Relaxed structures: amorphous SiO2/HfO2 with an oxide layer of 75% Sc and 25% Hg

Each slab has the added oxide between SiO2 below and HfO2 above. Learned potentials melted, quenched and relaxed it. DFT then relaxed only its middle, for up to 12 steps.

A slab (Hf24Hg2O107Sc6Si24), relaxed in r2SCAN:
163
Lattice="10.5 0 0 0 10.5 0 0 0 29" pbc="T T F"
O 9.456 5.36 5.491
O 6.75 5.894 5.513
O 4.896 7.964 5.487
O 4.37 0.25 5.788
O 0.571 7.324 5.787
O 1.628 4.806 5.874
O 4.18 5.397 5.945
O 2.514 9.02 5.889
Si 5.356 6.507 6.106
O 3.513 2.834 6.232
Si 0.357 5.767 6.226
Si 4.083 9.208 6.211
O 0.042 10.028 6.242
O 6.089 2.103 6.254
Si 8.049 5.33 6.318
Si 1.043 8.726 6.448
Si 3.06 4.377 6.546
Si 4.574 1.642 6.605
O 7.927 3.803 6.826
O 8.487 1.21 7.023
Si 7.349 2.369 7.235
Si 9.803 0.37 7.445
O 8.207 6.273 7.638
O 5.62 6.753 7.689
O 0.142 5.611 7.847
O 4.476 9.098 7.792
O 1.114 8.47 8.04
O 4.504 1.344 8.21
O 0.369 1.413 8.15
O 2.906 4.525 8.169
Si 4.758 7.742 8.626
O 9.441 9.755 8.574
O 6.78 2.412 8.771
Si 9.351 6.058 8.752
O 3.315 7.041 8.793
Si 0.017 8.71 9.198
Si 3.346 5.52 9.349
Si 5.47 1.697 9.459
O 9.656 7.401 9.559
O 8.831 4.85 9.654
Si 0.642 1.768 9.761
O 4.841 5.331 10.021
O 0.809 3.339 10.147
O 5.376 7.855 10.118
O 5.506 0.271 10.247
O 1.967 1.106 10.483
O 5.044 2.768 10.612
O 2.312 5.411 10.555
O 0.736 9.08 10.581
O 9.975 1.121 10.672
Si 5.531 6.453 10.985
Si 1.115 4.556 11.16
O 7.585 0.963 11.266
O 7.108 6.42 11.343
Sc 8.424 4.84 11.511
O 10.426 5.536 11.571
Si 6.181 0.276 11.729
Si 8.952 1.487 11.867
Si 2.089 0.612 12.031
Si 0.305 8.781 12.129
Si 5.447 2.936 12.202
O 9.216 3.053 12.164
O 3.466 10.361 12.269
Hg 3.761 8.315 12.363
O 9.259 8.48 12.401
O 6.764 3.801 12.531
O 4.79 6.469 12.463
O 6.319 9.359 12.453
O 0.842 10.251 12.746
O 5.579 1.403 12.755
O 1.612 4.301 12.762
O 1.282 7.69 12.778
Sc 7.445 7.819 12.806
O 4.113 3.553 12.9
O 1.964 1.838 13.143
O 8.995 0.901 13.405
Si 2.669 3.296 13.543
Sc 0.454 6.064 13.517
O 8.985 5.455 13.63
Sc 8.452 3.38 14.11
Sc 0.158 0.879 14.465
O 6.884 6.897 14.529
O 10.231 2.705 14.995
Hg 4.832 6.241 15.035
O 2.637 6.493 14.998
O 7.208 2.271 15.138
O 2.638 3.445 15.109
O 9.877 7.759 15.244
Hf 8.513 6.355 15.449
Sc 7.702 0.353 15.589
O 0.346 5.338 15.625
O 9.727 10.399 15.902
O 6.933 9.149 15.962
O 8.369 4.41 16.064
O 5.294 4.071 16.155
Si 1.685 6.104 16.207
Hf 10.471 3.529 16.86
Hf 6.939 3.168 16.958
Hf 3.572 3.321 16.965
Hf 10.062 8.745 17.1
O 4.395 1.583 17.162
O 1.178 7.274 17.25
O 6.947 1.06 17.399
O 2.203 5.042 17.355
O 5.377 6.896 17.356
O 8.508 7.075 17.418
O 1.515 2.371 17.476
O 8.959 2.452 17.59
Hf 6.648 8.391 17.745
O 0.971 9.869 18.003
O 8.549 9.55 18.32
O 7.064 4.658 18.518
O 10.272 4.817 18.521
O 4.288 4.088 18.673
O 5.39 9.538 18.691
Hf 5.146 0.918 18.891
Hf 8.468 0.965 18.936
Hf 1.489 0.96 18.958
Hf 5.117 5.807 19.011
Hf 1.426 6.13 19.047
Hf 8.559 5.859 19.087
O 3.295 6.78 19.5
O 3.305 1.526 19.573
O 10.276 1.681 19.601
O 6.8 1.903 19.613
O 6.873 7.091 19.553
O 10.287 7.175 19.559
O 1.549 0.61 21.189
O 5.059 0.61 21.19
O 8.55 0.608 21.193
O 1.549 5.861 21.189
O 5.056 5.861 21.191
O 8.55 5.858 21.193
O 1.548 3.134 21.382
O 5.051 3.135 21.384
O 8.548 3.133 21.39
O 1.551 8.385 21.381
O 5.053 8.385 21.385
O 8.551 8.384 21.387
Hf 3.301 2.021 21.673
Hf 6.8 2.018 21.678
Hf 10.298 2.019 21.676
Hf 3.301 7.271 21.673
Hf 6.802 7.268 21.677
Hf 10.3 7.27 21.675
Hf 1.55 4.605 22.771
Hf 5.051 4.605 22.773
Hf 8.55 4.604 22.776
Hf 1.552 9.855 22.771
Hf 5.054 9.855 22.774
Hf 8.553 9.854 22.776
O 3.302 0.647 23.142
O 10.301 0.647 23.148
O 3.299 5.897 23.143
O 10.299 5.897 23.147
O 6.801 0.645 23.152
O 3.299 3.457 23.197
O 6.798 3.454 23.203
O 10.301 3.456 23.2
O 6.8 5.895 23.15
O 3.301 8.707 23.198
O 6.802 8.704 23.203
O 10.304 8.706 23.199

A slab (Hf24Hg2O107Sc6Si24), relaxed in r2SCAN:
163
Lattice="10.5 0 0 0 10.5 0 0 0 29" pbc="T T F"
O 3.771 7.743 5.374
O 9.585 5.311 5.478
O 9.465 2.635 5.601
O 9.933 0.17 5.652
O 1.26 6.575 5.651
O 5.697 9.625 5.655
O 1.648 9.165 5.752
O 7.476 1.032 6.015
O 9.752 8.157 6.031
O 6.062 6.858 6.145
Si 2.315 7.725 6.07
Si 10.224 6.617 6.216
Si 5.131 8.196 6.161
Si 9.016 1.282 6.368
O 4.958 1.707 6.351
Si 9.757 3.975 6.406
Si 0.182 9.459 6.368
Si 6.038 0.501 6.478
O 5.662 4.224 6.72
O 0.708 3.971 7.123
Si 4.71 3.021 7.289
O 3.136 3.356 7.317
Si 5.891 5.716 7.319
O 8.655 4.036 7.594
O 2.402 7.455 7.68
O 4.741 8.423 7.732
O 9.818 6.382 7.787
O 0.458 9.829 7.944
O 6.136 0.165 8.037
O 9.345 1.273 7.989
Si 1.774 3.389 8.188
O 4.539 5.926 8.211
O 7.151 5.95 8.308
Si 8.667 5.42 8.428
Si 3.788 7.325 8.487
O 1.317 1.88 8.619
Si 0.189 0.711 8.778
O 5.104 2.772 8.834
O 1.947 4.538 9.291
O 8.054 9.533 9.535
Si 6.721 10.423 9.523
O 9.122 5.397 9.987
O 3.183 7.146 9.968
O 6.978 1.446 10.058
O 10.318 0.154 10.261
Si 5.656 2.349 10.28
Si 2.461 5.687 10.339
O 9.833 7.927 10.517
O 5.668 9.791 10.642
Si 9.259 9.447 10.664
O 4.414 1.503 10.98
Si 9.986 6.385 10.96
O 3.63 4.986 11.145
O 1.066 6.077 11.063
O 6.023 3.31 11.582
Si 4.981 0.201 11.857
O 8.684 9.619 12.152
Sc 3.752 3.616 12.457
O 9.387 6.057 12.466
O 2.355 2.276 12.553
O 6.184 0.903 12.75
Hg 7.232 8.27 12.688
O 3.99 9.913 12.811
Si 6.325 2.493 13.084
O 0.486 3.984 13.076
Hg 5.274 6.706 13.239
Si 10.252 5.316 13.628
Si 1.321 2.704 13.668
O 3.572 5.417 13.793
O 7.61 2.931 13.901
O 5.009 3.028 13.864
O 0.951 6.444 13.952
O 0.311 1.549 14.161
O 1.064 9.489 14.366
Si 2.513 6.327 14.59
Sc 3.175 9.848 14.636
O 3.056 7.831 14.824
O 2.139 3.246 15.009
O 9.479 4.824 14.971
Si 0.521 0.297 15.168
O 4.279 0.996 15.4
Sc 0.582 7.918 15.712
Hf 7.835 3.636 15.786
O 5.601 1.281 15.94
Sc 4.327 3.076 15.872
O 5.94 4.396 16
O 1.972 5.83 16.037
O 1.859 0.484 16.123
O 9.745 10.424 16.053
O 9.471 7.161 16.241
Sc 0.637 3.882 16.285
O 9.497 2.658 16.406
O 3.847 4.661 17.542
O 7.915 4.834 17.517
O 7.334 2.317 17.577
Sc 5.755 5.78 17.609
O 1.183 7.889 17.64
Hf 9.246 1.074 17.696
O 4.054 2.16 17.834
O 1.082 2.606 17.778
O 4.175 7.223 17.839
O 4.097 10.134 17.756
O 0.449 5.164 17.885
O 7.295 7.289 17.907
Hf 9.143 6.356 17.994
Hf 5.794 0.857 18.114
Hf 2.466 6.138 18.071
O 7.741 10.301 18.147
Hf 2.363 0.87 18.155
O 0.304 0.058 18.543
Hf 4.045 3.544 19.332
Hf 7.615 3.584 19.29
O 5.846 4.64 19.259
Hf 4.136 8.692 19.29
Hf 0.54 3.701 19.42
Hf 7.342 8.644 19.363
Hf 0.796 8.814 19.385
O 9.316 2.2 19.578
O 2.343 4.73 19.599
O 9.373 7.788 19.578
O 2.464 9.923 19.614
O 5.762 9.922 19.584
O 9.239 4.807 19.67
O 2.387 2.147 19.846
O 5.851 2.135 19.768
O 2.349 7.387 19.816
O 5.779 7.449 19.914
O 0.584 3.32 21.462
O 4.089 3.319 21.456
O 7.588 3.32 21.459
O 0.589 8.571 21.472
O 4.09 8.572 21.472
O 7.592 8.574 21.473
O 0.588 0.793 21.659
O 4.088 0.792 21.658
O 7.588 0.793 21.666
O 0.59 6.045 21.66
O 4.09 6.045 21.655
O 7.589 6.048 21.66
Hf 2.338 1.909 21.942
Hf 5.838 1.908 21.944
Hf 9.337 1.911 21.948
Hf 2.34 7.162 21.953
Hf 5.839 7.163 21.952
Hf 9.34 7.163 21.954
Hf 0.588 4.574 23.046
Hf 4.088 4.572 23.04
Hf 7.587 4.572 23.044
Hf 0.588 9.827 23.055
Hf 4.088 9.826 23.055
Hf 7.588 9.825 23.058
O 2.339 3.281 23.411
O 5.837 3.278 23.413
O 9.335 3.28 23.419
O 2.338 8.533 23.426
O 5.84 8.53 23.428
O 9.341 8.533 23.429
O 2.338 0.476 23.476
O 5.835 0.474 23.48
O 9.339 0.475 23.48
O 2.34 5.721 23.473
O 5.836 5.72 23.473
O 9.338 5.721 23.474

A slab (Hf24Hg2O107Sc6Si24), relaxed in r2SCAN:
163
Lattice="10.5 0 0 0 10.5 0 0 0 29" pbc="T T F"
O 0.125 0.099 5.455
O 0.422 7.996 5.513
O 2.744 9.601 5.662
O 8.546 9.056 5.759
O 8.246 1.367 5.88
Si 1.164 9.407 5.921
O 8.871 6.288 6.023
O 7.656 3.997 6.064
Si 9.131 0.048 6.162
Si 9.46 7.758 6.243
O 4.395 0.877 6.612
O 6.388 6.367 6.599
O 4.925 8.612 6.677
Si 7.702 5.45 6.798
Si 3.871 9.848 6.847
Si 7.792 2.586 6.87
O 3.899 6.18 7.32
O 3.931 3.467 7.423
Si 5.206 7.167 7.36
O 6.352 2.299 7.523
O 1.158 9.436 7.533
Si 4.771 2.083 7.655
O 9.299 10.493 7.792
O 9.624 7.905 7.878
O 8.867 2.793 8.081
Si 3.706 4.853 8.255
Si 10.282 9.322 8.339
O 7.91 5.144 8.404
O 3.472 9.816 8.435
O 5.641 7.363 8.925
O 2.251 5.004 8.954
O 4.45 1.598 9.168
Si 8.786 3.986 9.192
O 10.271 4.506 9.491
O 4.809 4.967 9.486
Si 4.072 0.142 9.699
O 9.989 9.425 9.887
Si 1.272 4.246 9.987
O 1.498 2.631 10.19
Si 5.163 6.429 10.196
O 5.422 10.098 10.437
O 8.105 3.598 10.632
O 2.899 0.456 10.73
O 3.701 7.002 10.653
O 1.566 8.505 10.87
Si 0.288 9.395 11.249
Si 1.758 1.448 11.271
O 1.615 4.949 11.362
O 7.184 1.385 11.513
O 6.108 6.375 11.496
O 0.514 0.467 11.602
Si 6.387 0.01 11.678
Si 2.765 7.798 11.667
Si 7.775 2.822 12.043
O 7.429 9.31 11.981
O 3.592 9.01 12.316
O 9.954 8.749 12.45
O 2.189 2.011 12.726
Hg 4.155 3.154 12.656
O 6.395 3.455 12.854
Si 1.656 5.41 12.901
O 2.139 6.962 12.884
O 5.452 0.104 13.032
O 8.841 2.851 13.224
Si 8.531 9.084 13.161
Sc 6.551 6.61 13.429
O 0.184 5.223 13.47
Si 4.542 9.351 13.54
O 2.764 4.557 13.662
O 8.159 7.795 14.067
O 5.236 7.99 14.075
O 8.755 10.267 14.236
Hg 1.392 0.873 14.348
O 7.79 5.115 14.389
Si 6.526 4.042 14.468
O 5.347 5.147 14.551
O 4.131 2.568 14.838
O 3.667 9.775 14.842
Hf 9.635 4.45 14.887
Sc 8.055 1.148 15.633
O 6.813 2.915 15.572
Sc 3.291 4.342 15.638
O 0.797 9.925 15.65
O 2.669 6.362 15.706
O 6.254 0.061 15.832
Sc 3.868 7.839 15.806
Sc 9.473 8.758 15.814
Hf 4.463 0.98 15.857
O 1.522 3.067 15.85
O 9.549 2.685 16.028
O 10.412 5.643 16.219
O 8.869 10.226 16.913
Si 0.423 2.745 16.983
O 2.98 0.606 17.216
O 5.332 7.911 17.213
O 0.19 8.18 17.335
O 4.952 2.022 17.437
O 5.313 4.797 17.444
O 7.983 7.902 17.393
Hf 1.447 6.342 17.49
O 2.708 8.242 17.483
O 2.66 4.708 17.551
O 7.877 4.778 17.618
Sc 6.788 9.711 17.629
O 7.489 1.339 17.74
Hf 1.36 9.93 17.726
O 0.374 1.339 17.825
Hf 6.578 6.393 17.949
Hf 6.598 3.136 17.977
O 0.202 3.8 18.189
O 5.181 9.973 18.879
Hf 9.098 0.928 18.978
Hf 3.944 1.254 19.048
Hf 9.348 8.113 19.011
Hf 3.955 4.655 19.079
Hf 9.264 4.768 19.095
O 10.479 6.394 19.06
Hf 4.056 8.226 19.061
O 10.45 9.839 19.248
O 2.683 6.466 19.43
O 5.235 6.515 19.396
O 2.799 2.879 19.52
O 8.246 2.918 19.489
O 5.396 3.103 19.539
O 7.938 6.477 19.544
O 7.925 9.809 19.468
O 2.671 9.953 19.496
O 3.865 1.174 21.161
O 9.117 1.175 21.173
O 3.865 4.681 21.166
O 9.116 4.678 21.174
O 3.864 8.174 21.163
O 9.118 8.172 21.173
O 1.338 1.174 21.359
O 6.59 1.175 21.363
O 1.336 4.678 21.353
O 6.591 4.676 21.363
O 1.335 8.171 21.359
O 6.589 8.176 21.365
Hf 2.454 2.927 21.641
Hf 2.456 6.425 21.645
Hf 2.453 9.923 21.643
Hf 7.707 2.925 21.653
Hf 7.707 6.427 21.657
Hf 7.705 9.925 21.655
Hf 5.115 1.174 22.747
Hf 10.373 1.173 22.754
Hf 5.119 4.675 22.75
Hf 10.373 4.674 22.754
Hf 5.115 8.175 22.751
Hf 10.37 8.172 22.757
O 3.822 2.926 23.115
O 9.077 2.925 23.128
O 3.821 6.434 23.124
O 9.075 6.431 23.133
O 3.822 9.926 23.116
O 9.078 9.927 23.126
O 1.02 2.927 23.17
O 6.264 2.925 23.174
O 1.019 6.42 23.177
O 6.263 6.423 23.179
O 1.02 9.922 23.176
O 6.264 9.926 23.179

A slab (Hf24Hg2O107Sc6Si24), relaxed in r2SCAN:
163
Lattice="10.5 0 0 0 10.5 0 0 0 29" pbc="T T F"
O 7.008 1.477 5.371
O 7.602 4.289 5.404
O 7.91 9.407 5.457
O 3.692 1.853 5.572
O 8.846 6.849 5.63
O 3.615 4.779 5.672
O 2.352 7.379 5.747
O 5.194 10.15 5.775
O 0.074 8.82 5.98
Si 6.789 10.482 6.016
Si 7.038 2.917 6.141
O 2.514 9.981 6.073
Si 9.007 8.393 6.182
Si 3.836 0.393 6.325
Si 3.943 3.288 6.326
Si 7.943 5.652 6.277
Si 2.973 6.073 6.494
Si 1.629 8.667 6.468
O 6.534 6.389 6.589
O 5.534 3.272 6.682
O 1.665 5.462 7.245
O 8.116 2.613 7.307
O 4.109 6.675 7.5
O 2.869 3.189 7.556
O 8.678 5.124 7.641
O 6.96 10.434 7.636
O 8.649 8.45 7.781
O 3.984 0.674 7.931
O 0.127 3.354 7.859
Si 5.672 6.67 7.92
Si 1.584 4.051 8.024
O 1.655 8.47 8.094
Si 9.042 3.619 8.155
O 6.181 8.06 8.616
Si 7.398 9.168 8.557
O 5.913 5.393 8.888
Si 3.697 0.514 9.541
O 1.945 4.221 9.612
Si 1.334 8.917 9.609
O 8.818 3.498 9.735
O 10.455 9.751 9.832
O 2.591 9.876 9.957
O 3.185 1.916 10.134
O 7.838 9.466 10.064
O 5.063 0.011 10.268
Si 5.681 5.142 10.471
O 9.582 5.899 10.524
O 1.241 7.577 10.538
Si 2.97 3.444 10.628
O 4.478 4.116 10.62
Hg 5.063 8.63 10.905
Si 9.24 9.575 10.916
Si 8.716 4.565 10.964
O 7.112 4.879 11.082
O 5.166 6.544 11.344
Si 0 6.92 11.411
O 9.52 8.198 11.732
O 9.078 0.297 11.922
O 2.393 3.559 12.106
O 9.182 4.096 12.386
O 0.517 6.2 12.763
Si 4.89 6.341 13.03
O 3.356 6.494 13.34
Si 9.476 0.577 13.487
Sc 2.114 4.918 13.505
O 5.572 4.981 13.491
O 0.554 0.81 13.561
O 5.724 7.653 13.646
O 6.204 10.362 13.678
O 3.761 9.52 13.94
O 8.442 1.81 13.997
Sc 9.692 5.012 14.041
Si 5.297 9.196 14.225
O 0.673 3.745 14.345
Sc 1.775 2.133 14.419
O 8.911 9.91 14.462
O 3.406 3.567 14.633
Hg 2.049 9.042 14.767
O 8.856 6.987 14.89
O 8.058 4.318 15.048
Hf 5.193 3.912 15.229
Sc 7.384 0.204 15.289
Si 8.167 2.762 15.33
Sc 6.941 7.05 15.451
O 6.517 2.281 15.647
O 0.548 5.954 15.714
O 5.966 8.949 15.741
Si 10.13 7.263 15.847
O 0.392 8.699 15.78
O 5.634 5.69 15.982
O 1.614 1.416 16.177
O 9.061 2.053 16.434
O 7.247 0.228 17.443
O 4.636 3.675 17.381
O 1.874 3.904 17.52
O 7.167 7.28 17.453
O 9.749 7.309 17.465
Hf 0.464 2.214 17.568
O 4.709 0.33 17.655
O 9.872 4.044 17.703
O 1.838 7.306 17.712
O 7.066 3.857 17.782
O 4.678 7.376 17.833
O 10.23 0.263 17.87
Hf 6.053 2.029 17.938
Hf 0.79 5.536 17.93
Sc 0.636 8.996 17.97
Hf 5.901 9.079 17.982
Hf 5.928 5.572 18.056
O 2.149 1.927 19.012
Hf 3.246 3.757 19.021
Hf 8.676 0.31 19.127
O 2.238 9.305 19.114
Hf 3.409 0.402 19.218
Hf 8.56 3.833 19.181
Hf 8.545 7.321 19.186
Hf 3.217 7.367 19.164
O 7.417 9.059 19.33
O 7.433 1.964 19.364
O 2.209 5.517 19.424
O 7.411 5.66 19.464
O 4.722 2.148 19.573
O 9.909 2.147 19.568
O 4.661 5.435 19.581
O 9.972 5.704 19.606
O 9.929 8.939 19.624
O 4.717 9.14 19.661
O 3.541 0.343 21.28
O 8.79 0.326 21.28
O 3.541 3.837 21.274
O 8.79 3.826 21.274
O 3.54 7.345 21.277
O 8.79 7.329 21.278
O 0.82 0.336 21.476
O 6.07 0.334 21.473
O 0.82 3.833 21.476
O 6.069 3.834 21.47
O 0.818 7.338 21.477
O 6.069 7.337 21.472
Hf 4.954 2.084 21.759
Hf 10.206 2.083 21.761
Hf 4.958 5.585 21.755
Hf 10.208 5.583 21.761
Hf 4.953 9.086 21.762
Hf 10.204 9.085 21.764
Hf 2.29 0.339 22.867
Hf 7.539 0.329 22.864
Hf 2.295 3.836 22.862
Hf 7.543 3.829 22.86
Hf 2.292 7.339 22.864
Hf 7.541 7.329 22.863
O 3.588 2.092 23.235
O 8.835 2.077 23.232
O 3.591 5.589 23.228
O 8.839 5.573 23.233
O 3.586 9.09 23.237
O 8.835 9.074 23.238
O 1.145 2.088 23.292
O 6.394 2.082 23.287
O 1.15 5.588 23.287
O 6.397 5.582 23.284
O 1.143 9.091 23.293
O 6.393 9.082 23.29

A slab (Hf24Hg2O107Sc6Si24), relaxed in r2SCAN:
163
Lattice="10.5 0 0 0 10.5 0 0 0 29" pbc="T T F"
O 9.705 2.914 5.437
O 0.666 5.363 5.355
O 2.442 7.147 5.725
O 4.953 0.424 5.796
O 10.183 0.298 5.864
O 7.594 1.298 5.875
O 0.193 8.203 5.961
O 2.316 9.972 5.962
Si 9.18 1.547 6.214
Si 10.303 4.247 6.171
O 4.221 5.457 6.203
Si 0.956 6.766 6.178
O 5.508 2.968 6.331
O 4.506 8.368 6.423
Si 0.749 9.684 6.427
Si 6.073 1.426 6.478
O 6.653 5.391 6.468
Si 3.874 9.891 6.498
O 9.153 5.271 6.629
Si 3.725 6.947 6.661
Si 5.353 4.503 6.848
O 0.578 3.699 7.492
Si 7.882 5.614 7.474
O 9.308 1.839 7.812
O 0.909 6.389 7.778
O 6.154 0.969 8.043
O 7.91 7.113 8.124
O 0.769 9.697 8.06
O 3.804 10.355 8.062
O 3.369 6.848 8.257
O 5.13 4.514 8.469
Si 10.492 2.656 8.587
O 7.689 4.542 8.695
O 5.668 8.336 8.743
Si 4.909 0.551 9.012
O 1.204 1.643 8.965
Si 2.011 6.292 8.963
Si 0.661 0.13 9.361
Si 6.94 7.644 9.358
Si 6.337 4.742 9.573
O 2.184 4.85 9.66
O 4.43 1.954 9.768
O 9.576 10.466 9.759
O 9.818 3.287 9.901
O 1.868 7.38 10.139
O 6.423 6.267 10.167
Hg 3.983 8.438 10.17
O 7.671 8.681 10.435
O 5.04 10.241 10.429
O 10.086 7.946 10.58
Si 9.158 9.222 10.72
O 1.462 10.092 10.687
O 6.169 3.673 10.761
O 10.293 5.614 11.01
Si 4.855 2.771 11.107
Si 10.108 4.013 11.328
Si 2.286 4.471 11.263
Si 0.705 6.942 11.321
O 3.731 3.86 11.533
O 1.117 3.459 11.699
O 2.036 5.884 12.065
Si 0.927 9.646 12.179
O 9.759 9.899 12.194
O 5.118 1.915 12.436
O 9.04 3.787 12.482
O 1.073 8.037 12.544
Hg 4.265 7.408 12.634
O 1.912 10.368 13.193
Si 5.382 1.187 13.852
O 7.432 6.234 13.916
O 4.418 10.366 13.93
O 10.498 5.781 13.979
O 6.958 0.937 14.061
O 3.879 5.905 14.088
Sc 8.832 0.092 14.172
Sc 1.742 6.466 14.198
Hf 8.865 4.75 14.276
Si 2.894 9.986 14.443
O 0.025 1.052 14.54
Sc 5.803 5.392 14.547
O 8.608 8.758 14.573
O 2.856 8.381 14.659
O 6.967 3.85 14.859
O 5.049 2.079 15.2
O 1.649 3.053 15.206
O 9.403 3.163 15.526
Si 0.29 2.251 15.598
Hf 7.671 7.541 15.702
O 2.5 0.319 15.755
O 5.708 7.031 15.755
O 8.563 0.716 16.088
Hf 7.207 2.181 16.056
Sc 3.241 2.285 16.134
O 8.766 5.958 16.187
O 2.06 6.208 16.162
Sc 3.783 7.356 16.299
O 0.62 1.732 17.175
O 7.582 8.66 17.427
O 7.478 3.558 17.536
O 3.314 3.737 17.543
O 3.248 8.894 17.538
O 0.13 9.499 17.792
Hf 1.947 0.03 17.892
O 3.673 1.222 17.87
O 6.79 1.151 17.875
O 0.149 4.372 17.928
Hf 2.013 5.257 17.933
Sc 8.653 10.407 17.906
Hf 8.662 5.176 18.055
O 3.893 6.382 18.091
O 6.899 6.051 18.564
O 9.259 6.798 19.053
O 9.069 1.444 19.178
Hf 0.166 2.678 19.173
O 1.622 6.803 19.164
Hf 7.222 7.812 19.25
Hf 7.23 2.527 19.257
Hf 3.513 2.634 19.266
Hf 3.531 7.914 19.276
Hf 0.131 8.176 19.326
O 1.728 1.403 19.448
O 5.383 3.32 19.719
O 5.395 8.688 19.698
O 8.83 3.905 19.775
O 1.962 3.961 19.76
O 8.803 9.208 19.785
O 1.962 9.28 19.752
O 0.134 2.661 21.43
O 3.637 2.658 21.425
O 7.135 2.662 21.424
O 0.142 7.911 21.412
O 3.637 7.91 21.422
O 7.136 7.912 21.415
O 0.142 5.186 21.614
O 3.639 5.186 21.615
O 7.139 5.189 21.613
O 0.14 10.441 21.608
O 3.641 10.437 21.621
O 7.138 10.439 21.616
Hf 1.89 4.07 21.908
Hf 5.389 4.072 21.904
Hf 8.888 4.074 21.909
Hf 1.889 9.323 21.9
Hf 5.39 9.324 21.906
Hf 8.889 9.327 21.894
Hf 0.138 1.406 23.01
Hf 3.64 1.409 23.01
Hf 7.139 1.411 23.008
Hf 0.142 6.663 22.998
Hf 3.641 6.657 23.005
Hf 7.14 6.662 23.001
O 1.885 0.26 23.429
O 5.392 0.261 23.436
O 8.891 0.262 23.426
O 1.889 2.703 23.384
O 5.387 2.703 23.379
O 8.882 2.706 23.386
O 1.892 5.512 23.43
O 5.39 5.511 23.429
O 8.891 5.517 23.428
O 1.884 7.955 23.375
O 5.393 7.952 23.378
O 8.89 7.957 23.365

A slab (Hf24Hg2O107Sc6Si24), relaxed in r2SCAN:
163
Lattice="10.5 0 0 0 10.5 0 0 0 29" pbc="T T F"
O 9.567 7.525 5.189
O 6.724 8.22 5.167
O 1.742 6.793 5.644
O 4.538 7.1 5.688
Si 8.147 7.855 5.957
Si 5.357 8.448 6.106
Si 0.199 6.823 6.167
O 7.968 3.675 6.337
O 10.166 5.298 6.416
Si 3.17 6.574 6.417
O 4.016 9.436 6.448
O 6.979 1.038 6.629
O 5.403 3.307 6.617
O 3.407 5.007 6.668
O 8.493 9.266 6.739
O 7.877 6.436 6.801
Si 6.842 2.643 6.965
Si 8.683 5.002 7.023
O 6.141 8.973 7.463
Si 7.304 10.127 7.45
Si 4.506 4.257 7.584
O 0.11 7.643 7.569
O 3.148 7.397 7.821
Si 3.329 9.028 7.896
O 1.824 9.548 8.146
O 5.345 5.358 8.497
O 6.963 2.756 8.575
O 3.683 3.305 8.595
O 8.854 4.557 8.596
Si 0.592 8.653 8.733
O 7.638 0.006 8.977
O 9.391 1.949 9.222
O 4.172 9.455 9.212
O 10.077 9.801 9.216
Si 8.308 3.213 9.377
Si 9.026 0.418 9.679
Si 5.272 5.955 10.027
O 0.893 7.609 10.004
Si 3.97 3.415 10.22
O 4.817 7.427 10.491
O 6.77 5.865 10.59
O 1.002 4.86 10.663
O 4.15 4.983 10.686
Si 4.665 9.024 10.663
O 5.29 2.693 10.797
O 9.311 6.117 10.759
O 2.653 2.859 10.944
O 7.856 3.379 10.921
Si 0.382 6.362 10.94
O 7.947 8.208 11.12
O 8.59 0.242 11.22
O 5.983 9.811 11.159
Si 7.944 6.622 11.422
Si 1.506 3.701 11.688
O 3.507 9.372 11.733
Si 7.503 9.633 11.709
Si 6.511 3.066 11.846
O 0.426 2.584 12.236
O 0.636 6.617 12.541
O 6.828 1.767 12.73
O 2.412 1.057 12.946
O 6.139 4.214 12.918
O 7.818 6.394 13.004
O 2.003 4.456 13.056
Si 3.305 10.196 13.1
O 10.425 0.087 13.259
Si 0.844 1.387 13.26
O 7.5 9.639 13.345
Hg 5.176 5.906 13.648
Si 0.971 5.533 13.735
O 4.675 0.078 13.849
O 2.355 9.336 14.11
Sc 6.529 0.709 14.228
O 10.141 4.681 14.289
Sc 9.22 9.784 14.556
Sc 8.322 5.489 14.656
O 0.888 1.773 14.9
O 1.644 6.329 14.965
Hg 4.353 7.956 14.982
O 9.392 7.452 15.142
O 8.402 1.054 15.152
Hf 1.909 0.012 15.64
Sc 9.431 2.634 15.602
O 7.783 3.882 15.823
O 0.319 9.484 16.099
O 7.643 9.137 16.221
O 3.624 9.611 16.266
O 7.378 6.413 16.355
Sc 0.775 7.128 16.432
Si 8.332 7.708 16.363
O 9.947 5.276 16.833
O 9.784 2.638 17.548
Hf 6.989 4.5 17.633
O 9.433 7.818 17.637
O 5.34 3.231 17.731
O 1.939 0.381 17.814
O 1.845 8.246 17.824
O 2.151 3.12 17.926
O 9.07 5.255 17.945
O 1.986 5.675 17.907
O 5.313 5.708 17.911
O 5.464 0.495 18.006
O 5.517 8.45 17.956
O 9.024 0.092 18.14
Hf 3.877 9.609 18.235
Sc 7.098 9.757 18.21
Hf 0.468 4.192 18.347
Hf 0.252 9.58 18.322
Hf 3.753 4.364 18.366
O 7.463 2.968 19.035
Hf 9.085 1.711 19.364
Hf 5.657 1.892 19.39
Hf 5.578 7.065 19.419
Hf 2.087 1.718 19.475
Hf 9.001 6.907 19.512
Hf 2.003 7.02 19.5
O 7.43 8.174 19.528
O 7.308 5.606 19.748
O 3.733 8.109 19.652
O 0.328 2.877 19.846
O 3.844 2.913 19.782
O 0.21 8.158 19.783
O 0.392 0.383 19.905
O 3.683 0.374 19.893
O 7.26 0.556 19.934
O 0.293 5.603 19.901
O 3.727 5.611 19.939
O 2.034 1.542 21.581
O 5.546 1.544 21.578
O 9.039 1.549 21.578
O 2.043 6.792 21.573
O 5.538 6.794 21.576
O 9.038 6.797 21.573
O 2.04 4.263 21.769
O 5.539 4.265 21.765
O 9.039 4.27 21.773
O 2.037 9.515 21.77
O 5.539 9.516 21.775
O 9.038 9.52 21.769
Hf 0.288 0.135 22.062
Hf 3.788 0.129 22.061
Hf 7.289 0.135 22.063
Hf 0.29 5.381 22.056
Hf 3.789 5.381 22.056
Hf 7.288 5.383 22.056
Hf 2.038 2.796 23.164
Hf 5.54 2.797 23.16
Hf 9.039 2.797 23.165
Hf 2.038 8.042 23.159
Hf 5.538 8.044 23.162
Hf 9.037 8.047 23.158
O 0.286 1.501 23.539
O 3.791 1.5 23.53
O 7.293 1.502 23.538
O 3.789 6.748 23.531
O 0.291 6.751 23.527
O 7.288 6.751 23.53
O 0.29 3.944 23.587
O 3.79 3.942 23.586
O 7.286 3.945 23.585
O 0.287 9.192 23.586
O 3.785 9.191 23.589
O 7.289 9.193 23.588
